Relaxed structures: amorphous Ge34Si8Te51Se7

A learned potential made each cell by melting and quenching, and DFT then relaxed it at 0 K.

A cell of the glass, with its volume free (34 Ge, 7 Se, 8 Si and 51 Te atoms), relaxed in r2SCAN+rVV10:
100
Lattice="14.6186 0 0 0 14.6186 0 0 0 14.6186" pbc="T T T"
Te 13.003 1.287 0.403
Te 5.367 6.92 0.368
Ge 5.583 2.294 0.917
Te 3.204 3.354 0.949
Te 0.563 9.396 0.887
Se 9.011 6.023 1.14
Ge 10.714 0.168 1.244
Te 9.311 2.389 1.214
Te 8.287 11.582 1.258
Te 13.317 6.119 1.899
Ge 12.795 8.867 2.067
Se 1.678 0.078 2.282
Te 4.49 12.044 2.796
Se 13.416 12.341 2.761
Ge 0.899 2.469 2.951
Te 2.713 6.86 2.974
Te 6.217 0.891 3.153
Ge 3.723 4.44 3.263
Te 6.549 8.583 3.439
Te 6.333 4.833 3.646
Ge 11.665 4.698 3.65
Te 10.045 14.119 3.667
Si 0.09 13.959 3.787
Ge 0.26 6.733 4.016
Ge 2.048 10.579 4.012
Ge 3.554 14.302 4.229
Si 11.743 12.395 4.348
Te 10.116 6.818 4.408
Te 13.501 1.367 4.513
Si 5.622 10.623 4.51
Se 10.733 10.402 4.591
Si 6.955 2.65 4.834
Se 9.269 2.77 5.036
Te 2.645 2.872 5.001
Ge 4.869 7.327 5.292
Te 14.503 9.051 5.307
Te 1.371 12.759 5.623
Te 13.66 5.01 5.658
Se 7.303 11.67 5.67
Ge 8.536 5.385 6.098
Te 3.754 9.844 6.057
Ge 11.993 7.112 6.561
Te 12.521 13.079 6.731
Ge 11.933 10.08 6.752
Si 6.182 2.265 7.059
Te 4.878 0.094 7.193
Ge 9.875 1.763 7.237
Te 2.205 6.569 7.256
Te 6.876 7.543 7.33
Ge 7.519 10.059 7.462
Te 9.856 13.718 7.503
Te 4.856 4.302 7.678
Ge 11.965 3.161 7.839
Ge 0.931 8.854 7.936
Te 0.918 1.885 8.028
Te 10.44 5.439 8.14
Te 9.849 9.964 8.538
Se 7.912 2.283 8.565
Ge 6.866 13.657 8.765
Te 5.581 11.171 9
Ge 14.088 4.855 9.145
Te 13.45 7.552 9.171
Ge 3.124 2.86 9.522
Te 1.722 12.875 9.631
Ge 6.463 5.322 9.93
Te 2.017 5.448 9.854
Si 0.706 0.542 10.092
Ge 11.764 2.53 10.336
Te 12.854 0.059 10.509
Te 4.694 7.388 10.532
Te 5.74 0.305 10.907
Te 12.776 10.934 11.06
Ge 6.088 9.808 11.275
Te 2.047 9.566 11.461
Si 0.539 11.575 11.509
Te 13.386 4.117 11.687
Te 10.543 5.766 11.782
Ge 12.73 8.283 11.848
Te 9.816 1.781 11.926
Te 1.84 1.685 12.025
Te 5.092 3.811 11.957
Te 8.56 10.656 11.975
Te 8.003 6.833 12.153
Ge 3.36 13.967 12.165
Ge 4.14 6.11 12.849
Ge 0.405 8.283 13.106
Ge 7.193 0.058 13.193
Te 4.751 10.993 13.205
Ge 12.861 13.916 13.195
Te 1.564 5.875 13.318
Ge 7.077 12.193 13.6
Te 0.669 12.902 13.647
Ge 7.247 3.056 13.734
Ge 11.096 3.148 13.898
Si 7.387 5.476 14.255
Te 11.27 8.89 14.337
Te 10.624 12.671 14.273
Ge 11.111 6.068 14.435
Ge 8.5 9.13 14.359
Te 4.808 14.544 14.556

A cell of the glass, with its volume free (34 Ge, 7 Se, 8 Si and 51 Te atoms), relaxed in r2SCAN+rVV10:
100
Lattice="14.7138 0 0 0 14.7138 0 0 0 14.7138" pbc="T T T"
Ge 1.653 6.482 0.095
Te 9.55 0.304 0.193
Te 2.157 1.204 0.415
Te 10.112 7.513 0.421
Ge 4.515 2.597 0.539
Se 7.335 3.59 0.456
Te 4.349 10.169 0.5
Te 12.224 12.058 0.647
Te 1.445 12.107 0.735
Ge 12.496 5.018 0.948
Si 14.204 13.564 1.271
Te 14.447 7.779 1.662
Ge 3.261 13.903 1.739
Te 3.034 4.886 1.788
Se 7.417 12.202 1.887
Ge 5.024 12.047 2.127
Te 12.195 2.672 2.445
Ge 1.162 2.981 2.414
Te 5.276 1.227 2.954
Te 11.392 10.326 3.685
Te 14.238 14.397 3.696
Te 2.964 8.192 3.825
Te 7.798 8.372 3.771
Ge 2.992 1.98 3.946
Se 5.678 5.006 3.933
Ge 0.591 7.086 3.978
Ge 7.517 11.008 3.983
Te 10.481 14.145 4.107
Te 8.771 2.967 4.212
Te 10.773 6.193 4.211
Te 2.242 14.112 4.262
Ge 12.395 4.149 4.534
Te 5 11.34 4.701
Te 0.287 4.606 4.918
Ge 9.669 11.833 5.003
Ge 4.525 6.69 5.23
Ge 11.656 8.363 5.381
Si 6.999 4.105 5.56
Ge 8.95 0.826 5.726
Te 6.95 13.907 5.858
Ge 6.542 7.882 6.017
Te 14.16 8.182 6.087
Ge 3.609 2.944 6.25
Ge 11.976 3.142 6.819
Se 14.008 1.778 6.942
Se 5.926 2.638 6.946
Te 3.086 5.439 6.977
Te 7.829 5.874 7.275
Ge 10.323 11.349 7.349
Ge 0.324 10.736 7.4
Te 12.722 12.473 7.411
Te 6.623 9.992 7.542
Ge 4.759 14.636 7.54
Te 10.453 8.778 7.677
Te 10.069 1.734 7.935
Te 2.778 8.769 7.853
Te 2.601 12.668 7.918
Te 12.407 5.346 8.188
Ge 0.201 3.96 8.466
Te 2.847 2.218 8.691
Ge 5.643 5.13 9.037
Ge 13.882 0.625 9.129
Te 8.863 12.472 9.144
Ge 1.581 14.633 9.233
Si 4.801 9.476 9.255
Se 14.187 9.681 9.493
Ge 12.137 13.644 9.805
Te 6.12 14.473 9.825
Si 1.361 8.549 9.965
Te 1.219 6.038 10.479
Te 5.789 7.471 10.5
Ge 8.595 10.123 10.541
Ge 4.184 11.408 10.695
Te 14.218 2.599 10.817
Ge 11.851 4.419 10.889
Te 10.029 6.784 11.129
Ge 6.534 4.311 11.385
Te 8.337 2.421 11.453
Te 13.958 12.609 11.535
Ge 4.517 0.819 11.642
Te 2.143 14.418 11.802
Ge 13.736 5.835 12.038
Te 2.607 9.473 12.031
Te 4.126 3.434 12.106
Te 6.573 11.101 12.113
Te 10.437 14.44 12.28
Ge 3.738 6.883 12.446
Te 10.405 10.896 12.398
Te 13.656 8.301 12.93
Ge 11.066 8.499 12.879
Si 9.537 5.737 13.429
Si 12.573 13.622 13.374
Si 7.258 5.225 13.502
Te 11.031 3.749 13.735
Si 7.795 1.749 13.824
Te 5.793 0.15 13.877
Te 0.075 4.417 14.052
Se 13.645 0.575 14.5
Te 5.794 7.063 14.487
Ge 6.929 9.688 14.472

A cell of the glass, with its volume free (34 Ge, 7 Se, 8 Si and 51 Te atoms), relaxed in r2SCAN+rVV10:
100
Lattice="14.6792 0 0 0 14.6792 0 0 0 14.6792" pbc="T T T"
Te 0.232 4.558 0.044
Te 3.951 9.326 0.231
Se 8.132 9.572 0.319
Ge 11.87 11.781 0.755
Ge 14.401 12.259 0.843
Te 0.1 9.533 0.873
Ge 4.56 14.251 0.983
Te 10.651 3.025 1.272
Ge 9.927 5.532 1.26
Te 3.04 2.288 1.483
Te 10.439 13.909 1.522
Te 6.421 12.316 1.717
Te 14.136 0.781 1.786
Te 11.068 10.01 2.513
Se 2.838 13.238 2.508
Te 2.372 6.527 2.55
Te 6.717 3.525 2.666
Si 1.744 0.517 2.822
Si 13.515 9.743 3.036
Ge 7.932 1.18 3.074
Te 6.279 7.922 3.19
Ge 3.349 4.211 3.517
Te 10.101 6.345 3.719
Te 13.163 3.865 3.917
Si 3.996 7.447 4.218
Se 14.021 7.914 4.321
Te 5.889 0.096 4.624
Ge 12.314 1.252 4.618
Ge 1.125 3.57 4.598
Te 14.363 11.619 4.58
Ge 7.676 6.282 4.715
Te 3.113 9.758 4.77
Te 9.677 1.937 5.076
Te 8.018 11.326 5.149
Te 1.524 1.015 5.293
Ge 6.435 4.155 5.365
Si 0.659 9.441 5.434
Ge 4.535 2.296 5.531
Se 11.105 13.192 6.039
Te 4.325 5.87 6.165
Ge 6.306 9.41 6.196
Se 11.437 9.561 6.259
Si 13.332 4.201 6.447
Ge 7.253 13.568 6.567
Se 0.844 4.756 6.71
Si 10.073 11.285 6.699
Te 8.299 7.699 6.877
Ge 9.55 0.112 7.125
Se 11.933 5.843 7.129
Te 12.883 1.868 7.283
Te 2.881 12.612 7.466
Te 8.299 3.943 7.728
Te 0.383 8.679 7.839
Te 4.506 1.734 8.208
Ge 5.468 13.036 8.414
Ge 12.315 9.23 8.583
Te 6.43 10.551 8.747
Ge 7.225 6.143 8.957
Te 9.301 11.321 9.144
Ge 6.798 2.463 9.302
Ge 11.401 4.869 9.29
Te 12.385 12.002 9.289
Ge 0.911 10.872 9.474
Ge 10.586 2.4 9.553
Ge 3.643 4.107 9.614
Te 1.899 14.134 9.554
Ge 14.452 3.019 9.899
Te 9.692 6.772 10.045
Te 7.909 0.22 10.108
Te 3.286 10.372 10.805
Te 12.688 1.122 10.865
Te 13.514 5.406 10.896
Ge 3.977 13.052 10.982
Te 5.822 3.857 11.262
Te 2.074 2.645 11.436
Te 2.454 6.946 11.517
Te 14.256 9.208 11.457
Te 6.496 8.096 11.735
Si 12.837 11.252 11.693
Te 9.612 3.799 11.861
Ge 6.001 14.666 11.992
Te 6.811 12.037 12.145
Ge 10.654 8.138 12.411
Te 14.453 12.867 12.812
Ge 2.173 4.794 12.994
Ge 1.709 10.682 13.07
Te 10.736 10.985 13.099
Ge 12.354 4.295 13.189
Ge 4.45 7.365 13.198
Si 8.391 7.895 13.428
Te 11.646 0.258 13.503
Te 3.08 13.28 13.559
Ge 9.705 2.009 13.715
Te 7.234 1.12 14.256
Te 4.445 4.981 14.299
Ge 0.89 1.894 14.437
Ge 6.112 10.704 14.364
Te 11.789 6.758 14.472
Te 7.738 5.742 14.586
Ge 8.312 13.276 14.595

A cell of the glass, with its volume free (34 Ge, 7 Se, 8 Si and 51 Te atoms), relaxed in r2SCAN+rVV10:
100
Lattice="14.7376 0 0 0 14.7376 0 0 0 14.7376" pbc="T T T"
Te 8.31 0.549 0.092
Ge 5.444 14.552 0.123
Si 13.425 2.543 0.169
Te 4.647 9.685 0.194
Te 2.574 13.097 0.342
Te 11.112 3.631 0.495
Te 12.306 7.062 0.574
Ge 9.247 9.455 0.612
Ge 12.967 9.757 0.748
Te 13.254 0.177 1.197
Te 3.391 5.89 1.337
Te 0.114 4.2 1.418
Te 6.364 12.423 1.67
Te 10.93 11.109 1.791
Si 7.65 2.187 1.992
Te 7.819 4.7 2.017
Se 7.788 8.391 2.163
Ge 3.751 11.489 2.201
Te 0.364 9.655 2.378
Se 5.506 1.532 2.522
Te 2.077 0.915 2.988
Si 14.376 0.594 3.417
Ge 11.635 8.268 3.688
Ge 6.3 14.187 3.662
Te 9.342 1.807 3.767
Ge 9.078 8.525 4.215
Se 4.59 7.803 4.325
Se 11.724 5.894 4.376
Ge 8.688 14.025 4.541
Te 4.121 4.201 4.568
Ge 14.561 10.846 4.619
Te 0.626 6.469 4.707
Te 13.389 2.488 4.778
Ge 14.072 13.324 4.751
Te 4.331 13.183 5.059
Ge 2.582 2.159 5.238
Si 3.133 6.407 5.362
Te 7.909 10.529 5.519
Te 7.902 6.537 5.557
Ge 4.962 9.897 5.74
Te 11.629 13.388 5.696
Te 12.608 9.665 5.934
Ge 6.867 2.007 5.99
Ge 10.309 5.747 6.247
Te 1.712 10.231 6.324
Ge 0.506 2.352 6.626
Te 4.35 0.74 6.654
Se 10.316 3.457 6.873
Ge 0.882 4.867 6.925
Ge 0.07 8.164 6.916
Te 0.579 13.995 6.979
Te 8.058 14.608 7.084
Ge 8.119 8.789 7.688
Si 12.911 13.682 7.847
Te 2.834 6.387 7.887
Te 11.022 7.323 8.227
Te 5.349 8.73 8.22
Te 6.164 3.428 8.299
Te 13.763 4.827 8.842
Te 4.615 12.371 8.781
Ge 8.968 3.265 8.879
Ge 14.682 2.256 9.207
Te 12.196 0.898 9.256
Te 12.744 11.683 9.32
Te 8.565 11.288 9.379
Ge 9.559 5.59 9.597
Te 14.616 8.468 10.057
Ge 6.129 1.542 10.199
Ge 6.027 10.556 10.203
Te 2.819 3.383 10.482
Ge 4.534 14.284 10.528
Te 8.457 0.324 10.778
Te 7.746 6.84 10.965
Te 2.617 10.59 11.148
Te 11.359 4.485 11.197
Ge 14.257 6.132 11.291
Ge 12.981 13.546 11.27
Te 1.971 14.315 11.251
Te 11.228 8.86 11.816
Ge 9.619 10.914 11.751
Ge 1.94 5.414 11.948
Te 4.179 6.859 12.092
Si 1.872 1.869 12.268
Se 6.028 2.786 12.275
Ge 0.527 9.623 12.31
Te 14.082 2.387 12.437
Te 5.926 13.037 12.437
Te 10.618 13.178 12.627
Si 8.108 1.946 12.693
Ge 9.691 3.796 13.032
Ge 8.568 5.981 13.269
Ge 3.761 11.641 13.253
Te 7.712 10.372 13.459
Te 13.83 11.422 13.502
Ge 10.249 7.725 13.938
Te 0.736 7.746 14.142
Se 2.9 2.138 14.266
Si 3.234 7.662 14.261
Ge 2.003 4.399 14.356
Te 6.364 5.635 14.573

A cell of the glass, with its volume free (34 Ge, 7 Se, 8 Si and 51 Te atoms), relaxed in r2SCAN+rVV10:
100
Lattice="14.7015 0 0 0 14.7015 0 0 0 14.7015" pbc="T T T"
Ge 2.025 9.96 0.119
Te 0.883 0.791 0.201
Te 1.77 5.628 0.372
Te 4.86 0.536 0.538
Se 11.36 9.252 0.688
Si 9.43 8.195 1.317
Te 8.72 2.977 1.352
Te 7.605 9.848 1.597
Si 7.862 5.346 1.687
Te 8.186 13.816 1.663
Ge 3.489 6.978 2.082
Te 5.485 5.005 2.432
Ge 13.919 7.93 2.362
Te 13.007 3.812 2.456
Te 0.94 10.165 2.517
Te 13.515 12.249 2.473
Ge 0.766 4.669 2.577
Si 1.041 0.959 2.693
Ge 11.438 10.608 2.705
Ge 5.601 13.788 2.733
Ge 9.017 11.602 2.861
Te 9.69 6.402 3.132
Te 11.758 0.032 3.277
Te 2.497 2.909 3.416
Si 13.699 1.667 3.575
Se 1.845 13.799 3.711
Ge 8.68 0.834 4.107
Te 0.841 6.69 4.18
Te 5.901 1.272 4.388
Te 12.317 8.804 4.385
Te 4.583 9.008 4.357
Ge 7.76 11.628 4.96
Te 10.266 2.98 5.246
Ge 7.177 5.406 5.525
Te 8.701 9.276 5.7
Te 5.119 11.579 5.689
Ge 6.419 7.868 5.814
Te 14.229 1.765 6.016
Te 13.417 12.377 6.045
Ge 11.903 0.105 6.064
Ge 1.008 14.053 6.069
Te 8.94 13.661 6.194
Ge 5.71 14.22 6.396
Te 13.425 5.415 6.793
Te 2.327 11.326 7.148
Te 5.158 4.258 7.167
Se 2.35 6.958 7.27
Te 3.567 0.671 7.427
Te 8.966 6.178 7.566
Ge 10.021 3.781 7.676
Ge 10.102 11.149 7.719
Si 0.785 5.547 8.218
Si 4.171 6.263 8.449
Te 5.774 8.197 8.414
Te 8.305 2.007 8.61
Ge 13.591 12.358 8.648
Si 2.824 13.247 8.629
Te 11.646 8.919 8.653
Se 1.561 3.519 8.809
Ge 12.162 4.273 8.883
Se 8.049 10.663 9.044
Ge 6.663 3.932 9.431
Te 11.127 13.275 9.461
Te 12.575 1.824 9.609
Ge 13.605 10.199 9.92
Te 0.715 13.904 9.863
Ge 7.711 6.293 10.006
Te 0.205 6.983 10.228
Te 4.778 13.235 10.246
Ge 9.49 8.688 10.365
Te 2.895 9.594 10.578
Se 4.051 5.793 10.678
Ge 12.808 5.565 10.965
Ge 8.059 12.184 11.012
Ge 1.895 4.329 11.137
Ge 9.982 1.615 11.181
Ge 12.004 11.545 11.237
Ge 5.551 2.715 11.398
Te 9.501 4.293 11.438
Te 3.069 1.825 11.835
Ge 0.711 10.824 11.764
Si 4.241 11.364 11.848
Ge 13.677 1.53 12.186
Te 7.307 0.883 12.328
Te 11.539 7.4 12.301
Te 9.861 10.549 12.329
Ge 2.362 7.556 12.443
Te 6.456 10.717 12.715
Te 13.64 4.127 12.992
Te 13.278 12.774 13.118
Se 0.303 8.952 13.44
Te 5.612 4.368 13.475
Te 11.428 1.596 13.749
Ge 10.625 5.207 13.728
Te 2.683 12.267 13.713
Te 10.81 13.593 14.149
Te 8.237 6.761 14.242
Ge 6.72 2.237 14.51
Te 4.219 8.537 14.587
Ge 2.971 2.592 14.658

A cell of the glass, with its volume free (34 Ge, 7 Se, 8 Si and 51 Te atoms), relaxed in r2SCAN+rVV10:
100
Lattice="14.7338 0 0 0 14.7338 0 0 0 14.7338" pbc="T T T"
Te 4.893 3.672 0.076
Te 2.765 7.297 0.406
Ge 6.933 14.081 0.665
Te 6.428 6.977 0.955
Ge 6.481 11.624 1.042
Te 9.489 13.951 1.12
Ge 8.708 5.406 1.152
Te 8.888 10.62 1.286
Se 10.227 7.448 1.46
Si 0.092 11.789 1.837
Te 12.43 11.039 1.901
Te 0.59 4.162 2.022
Te 6.066 0.878 2.522
Ge 7.577 8.738 2.521
Te 2.251 0.853 2.629
Te 12.797 0.847 2.693
Ge 4.196 13.697 2.774
Ge 0.115 13.983 3.006
Te 1.667 10.314 3.137
Se 13.529 7.483 3.207
Te 5.5 10.35 3.226
Si 11.324 6.929 3.368
Si 13.819 5.261 3.715
Ge 8.712 13.472 3.707
Te 11.45 4.438 3.809
Te 7.906 4.972 3.76
Te 3.755 6.072 3.796
Si 1.899 4.498 4.154
Te 9.244 1.33 4.453
Ge 8.057 7.428 4.57
Si 11.575 0.294 4.869
Ge 2.713 2.33 4.872
Se 5.118 2.664 5.02
Ge 6.73 12.026 4.96
Te 10.934 12.58 4.993
Te 10.394 8.183 5.355
Si 0.794 10.86 5.427
Te 0.049 13.287 5.494
Te 4.505 13.43 5.473
Se 0.26 5.025 5.674
Ge 5.256 5.174 5.882
Se 13.742 9.611 6.208
Te 6.165 7.853 6.28
Te 12.674 1.508 6.784
Ge 5.629 1.103 6.95
Te 1.889 1.283 7.113
Ge 8.431 1.495 7.058
Te 8.117 4.149 7.108
Te 7.057 10.536 7.199
Te 2.466 10.537 7.306
Te 8.091 13.243 7.832
Te 3.568 5.162 7.939
Ge 12.31 12.365 7.934
Ge 3.906 2.611 8.233
Ge 0.236 9.621 8.268
Ge 10.653 1.418 8.487
Te 10.69 10.157 8.452
Te 11.12 5.594 8.679
Te 4.574 13.355 9.143
Te 0.337 7.363 9.576
Se 11.219 14.01 9.633
Ge 6.785 0.038 9.739
Ge 8.644 6.396 9.727
Te 7.592 3.86 9.85
Ge 4.848 8.158 9.818
Ge 9.446 12.146 9.91
Te 0.638 14.37 9.921
Ge 11.258 3.378 10.109
Te 13.927 11.295 10.073
Te 7.063 9.743 10.306
Te 13.837 3.333 10.466
Ge 12.052 9.455 10.639
Te 3.745 2.373 10.811
Te 3.153 10.007 10.842
Ge 3.023 14.599 10.823
Ge 12.434 6.898 11.019
Ge 5.447 11.753 11.634
Ge 0.8 9.116 11.656
Te 5.602 6.59 12.008
Te 7.758 13.426 11.971
Te 1.729 4.908 12.218
Te 9.667 6.524 12.277
Ge 10.368 3.984 12.439
Ge 14.095 13.952 12.449
Se 11.971 0.624 12.569
Ge 6.442 2.803 12.718
Te 11.089 10.872 12.669
Si 13.436 2.304 12.797
Ge 1.001 7.221 13.233
Ge 6.109 0.316 13.273
Te 3.713 13.801 13.261
Ge 7.062 8.478 13.452
Si 3.78 5.575 13.567
Te 0.721 1.233 13.758
Te 8.878 2.431 13.885
Te 13.21 7.438 14.014
Te 5.038 10.301 14.04
Te 12.343 4.116 14.202
Ge 13.095 10.116 14.232
Te 0.739 11.328 14.155
